Relaxed structures: P-3m1 AgScSe2(10-10) on R-3m Sb2Te3(0001)

2 cells of AgScSe2(10-10) on 3 of Sb2Te3(0001), with [1-213] along [10-10]; the film is strained by −2.5% and −4.5% in the plane and +3.4% along its normal. The learned potential PET-MAD placed the film on the substrate, for up to three pairs of terminations. DFT then relaxed up to 6 Å on each side of the interface, with the rest of the substrate held and the rest of the film rigid, and the same atoms of each slab alone.

The strained slab of P-3m1 AgScSe2(10-10) alone (14 Ag, 14 Sc and 28 Se atoms), relaxed in r2SCAN+rVV10:
56
Lattice="0 7.4168 0 -6.4231 -3.7084 0 0 0 38.4" pbc="T T F"
Se -3.29 0.565 7.595
Se -0.092 6.105 7.578
Ag -0.828 1.104 8.736
Ag -4.055 2.967 8.735
Sc -5.54 0.373 8.902
Sc -2.329 5.937 8.902
Se -4.794 -2.042 9.869
Se -1.58 3.524 9.875
Se -1.672 -0.348 11.159
Se -4.884 1.506 11.159
Ag -2.409 2.081 12.169
Ag -5.622 3.931 12.181
Sc -4.06 -0.775 12.274
Sc -0.849 4.785 12.268
Se -0.001 2.542 13.443
Se -3.213 4.396 13.443
Se -3.319 0.529 14.529
Se -0.107 6.092 14.529
Sc -5.675 0.145 15.725
Ag -0.859 1.072 15.725
Ag -4.071 2.926 15.725
Sc -2.464 5.708 15.725
Se -4.818 -2.094 16.923
Se -1.607 3.469 16.923
Se -1.713 -0.398 18.009
Se -4.924 1.456 18.009
Sc -4.069 -0.782 19.205
Ag -2.465 1.999 19.206
Ag -5.676 3.853 19.206
Sc -0.858 4.781 19.205
Se -0.001 2.542 20.403
Se -3.213 4.396 20.403
Se -3.319 0.529 21.489
Se -0.107 6.092 21.489
Sc -5.675 0.145 22.686
Ag -0.859 1.072 22.686
Ag -4.071 2.926 22.686
Sc -2.464 5.708 22.686
Se -4.818 -2.094 23.883
Se -1.607 3.469 23.883
Se -1.713 -0.398 24.969
Se -4.924 1.456 24.969
Sc -4.073 -0.777 26.153
Ag -2.516 1.928 26.209
Ag -5.728 3.782 26.209
Sc -0.861 4.785 26.153
Se -0.038 2.503 27.255
Se -3.249 4.357 27.255
Se -3.356 0.459 28.549
Se -0.145 6.022 28.549
Sc -5.816 -0.09 29.534
Sc -2.604 5.472 29.534
Ag -0.864 1.069 29.59
Ag -4.076 2.923 29.59
Se -4.851 -2.13 30.86
Se -1.64 3.432 30.86
